Relaxed structures from a DFT study of these cases:
- bulk wurtzite Al0.67Sc0.33N; ordered alloy with zigzag chains of the rarer cation, stress-free
- bulk bcc Mo; stress-free
- a shorted capacitor of wurtzite Al0.67Sc0.33N (0001) between Mo(110) electrodes; 6 cation planes thick, ordered alloy with zigzag chains of the rarer cation, bcc Mo strained to fit the film, abrupt single-domain model

They can include metastable forms, forms that only their symmetry keeps from distorting, and reference structures, such as a clean host or a free molecule. Many lattices were held, and may come from another functional. Learned potentials proposed many of the starting structures, and made any amorphous part.

A periodic stack of film and electrode (36 Al, 60 Mo, 54 N and 18 Sc atoms), relaxed in r2SCAN+rVV10 with its third lattice vector free:
168
Lattice="5.6364 0 0 -2.8182 14.7152 0 -2.0866 -0.3427 26.4582" pbc="T T T"
Al -0.064 6.535 0.014
N 2.869 1.807 1.799
N 0.012 3.104 1.824
N 2.999 11.641 1.811
N 0.153 12.854 1.789
N 0.051 6.623 1.881
N 2.863 7.965 1.862
N 5.453 0.016 2.036
N -0.138 9.767 2.045
N 2.6 4.866 2.06
Sc 1.97 9.811 2.302
Sc -0.886 14.667 2.265
Sc -0.958 4.883 2.408
Al -0.978 8.095 2.448
Al 1.899 13.027 2.448
Al 4.626 1.669 2.472
Al 1.796 3.198 2.468
Al 1.819 6.547 2.492
Al -0.897 11.459 2.468
N 4.559 1.765 4.332
N 1.73 3.077 4.337
N -1.052 8 4.326
N -1.01 11.569 4.334
N 1.801 12.912 4.316
N 2.021 -0.036 4.436
N 1.757 6.654 4.362
N -0.848 4.874 4.549
N 2.033 9.797 4.478
Sc -0.057 -0.012 4.823
Sc -0.055 9.773 4.829
Al 2.787 1.633 4.938
Sc 2.694 4.864 4.887
Al -0.028 6.561 4.95
Al 2.809 8.11 4.932
Al 2.838 11.469 4.932
Al 0.019 13.028 4.931
Al -0.04 3.191 4.962
N 2.871 1.732 6.816
N 0.047 3.085 6.831
N 0.047 6.662 6.819
N 2.873 8.01 6.811
N -2.735 11.578 6.809
N 0.084 12.932 6.81
N -0.146 -0.016 6.973
N 2.624 4.873 7.039
N -0.153 9.781 6.996
Sc -0.904 4.876 7.34
Sc 1.936 9.799 7.342
Sc 1.916 -0.032 7.401
Al 4.653 1.634 7.439
Al 1.826 3.17 7.437
Al 1.82 6.578 7.429
Al -0.986 8.106 7.424
Al -0.951 11.474 7.404
Al 1.866 13.03 7.421
N -1.058 1.73 9.322
N 1.756 3.062 9.307
N 1.728 6.689 9.307
N -1.077 7.998 9.301
N -1.017 11.572 9.276
N 1.798 12.936 9.301
N -0.82 4.867 9.479
N 2.019 9.805 9.494
N 1.998 -0.029 9.561
Sc 2.704 4.88 9.763
Sc -0.08 9.776 9.797
Sc -0.085 -0.019 9.931
Al -0.018 3.189 9.92
Al -0.048 6.556 9.928
Al 2.79 8.106 9.92
Al -2.789 11.484 9.894
Al 0.016 12.998 9.926
Al 2.81 1.66 9.967
N 0.06 3.087 11.797
N 2.572 4.884 11.847
N -0.012 6.658 11.821
N 2.848 7.995 11.816
N -2.669 11.585 11.763
N 0.125 12.872 11.79
N 2.903 1.787 11.86
N -0.138 9.76 11.924
N -0.162 -0.022 12.105
Sc 1.943 9.822 12.305
Sc 1.978 -0.055 12.405
Al 1.832 3.245 12.431
Sc -0.984 4.853 12.362
Al 1.781 6.52 12.383
Al -1.008 8.151 12.435
Al -0.892 11.416 12.434
Al 1.901 12.978 12.445
Al -0.951 1.673 12.491
Mo -0.406 -0.066 14.731
Mo 1.567 4.884 14.926
Mo 0.45 9.809 14.916
Mo 3.345 2.377 14.986
Mo 0.521 2.491 14.981
Mo -0.32 7.219 14.993
Mo 2.476 7.364 14.972
Mo 1.405 12.236 15.04
Mo -2.285 9.805 15.06
Mo -1.419 12.274 15.055
Mo 2.391 -0.054 15.159
Mo -1.319 4.837 15.151
Mo -1.329 1.202 17.168
Mo 1.443 1.181 17.166
Mo -0.359 3.633 17.191
Mo 2.415 3.631 17.184
Mo -2.27 6.1 17.189
Mo 0.581 6.094 17.173
Mo -1.32 8.551 17.156
Mo 1.469 8.552 17.16
Mo -3.261 10.982 17.169
Mo -0.426 11.002 17.182
Mo -2.34 13.462 17.206
Mo 0.539 13.464 17.199
Mo -0.402 -0.023 19.41
Mo 2.403 -0.028 19.427
Mo 0.549 2.423 19.428
Mo 3.375 2.415 19.416
Mo -1.316 4.875 19.431
Mo 1.519 4.88 19.417
Mo -0.406 7.312 19.396
Mo 2.415 7.327 19.391
Mo -2.3 9.775 19.383
Mo 0.506 9.768 19.394
Mo -1.373 12.224 19.412
Mo 1.422 12.227 19.408
Mo 0.606 6.098 21.625
Mo -1.383 8.543 21.595
Mo 1.437 8.546 21.567
Mo -3.312 11.016 21.574
Mo -2.339 13.429 21.639
Mo 0.496 13.448 21.621
Mo -1.303 1.189 21.677
Mo 1.498 1.193 21.656
Mo 2.491 3.633 21.676
Mo -0.33 3.666 21.676
Mo -2.211 6.103 21.661
Mo -0.48 10.987 21.674
Mo 2.334 0.065 23.738
Mo -2.645 9.976 23.687
Mo -2.058 2.327 23.85
Mo 1.743 4.825 23.783
Mo -0.281 7.256 23.76
Mo -1.394 12.217 23.815
Mo -0.42 -0.21 23.862
Mo 0.593 2.455 23.892
Mo -1.329 4.941 23.907
Mo -3.208 7.501 23.89
Mo 1.239 12.213 23.941
Mo 0.178 9.57 23.969
N -3.018 11.281 25.529
N 2.311 1.51 25.561
N -0.557 2.662 25.713
N -0.214 12.576 25.705
N -0.404 6.304 25.757
N 2.636 4.579 26.006
N -3.133 7.641 25.953
N 0.019 9.48 26.181
N -2.935 14.326 26.201
Sc 3.455 -0.282 26.32
Sc 0.533 4.5 26.343
Sc -2.089 9.408 26.313
Al 0.602 1.295 26.403
Al -2.273 2.905 26.441
Al 0.719 7.74 26.437
Al 0.82 11.14 26.426
Al -2.033 12.704 26.397
